Relaxed crystal structures

Cs2CuIr(CN)6 (Fm-3m), relaxed in r2SCAN+rVV10:
{"group": "Fm-3m", "cell": {"a": 10.659}, "sites": [["Cs", "8c", 0.25, 0.25, 0.25], ["Cu", "4a", 0, 0, 0], ["Ir", "4b", 0.5, 0.5, 0.5], ["C", "24e", 0.3119, 0, 0], ["N", "24e", 0.2027, 0, 0]]}

Cs2CuCo(CN)6 (Fm-3m), no spin, relaxed in r2SCAN+rVV10:
{"group": "Fm-3m", "cell": {"a": 10.384}, "sites": [["Cs", "8c", 0.25, 0.25, 0.25], ["Cu", "4a", 0, 0, 0], ["Co", "4b", 0.5, 0.5, 0.5], ["C", "24e", 0.3198, 0, 0], ["N", "24e", 0.2076, 0, 0]]}

Tl2ZnFe(CN)6 (Fm-3m), relaxed in r2SCAN+rVV10:
{"group": "Fm-3m", "cell": {"a": 10.248}, "sites": [["Tl", "8c", 0.25, 0.25, 0.25], ["Zn", "4a", 0, 0, 0], ["Fe", "4b", 0.5, 0.5, 0.5], ["C", "24e", 0.3184, 0, 0], ["N", "24e", 0.2045, 0, 0]]}

Cs2CuFe(CN)6 (Fm-3m), relaxed in r2SCAN+rVV10:
{"group": "Fm-3m", "cell": {"a": 10.234}, "sites": [["Cs", "8c", 0.25, 0.25, 0.25], ["Cu", "4a", 0, 0, 0], ["Fe", "4b", 0.5, 0.5, 0.5], ["C", "24e", 0.3169, 0, 0], ["N", "24e", 0.2028, 0, 0]]}
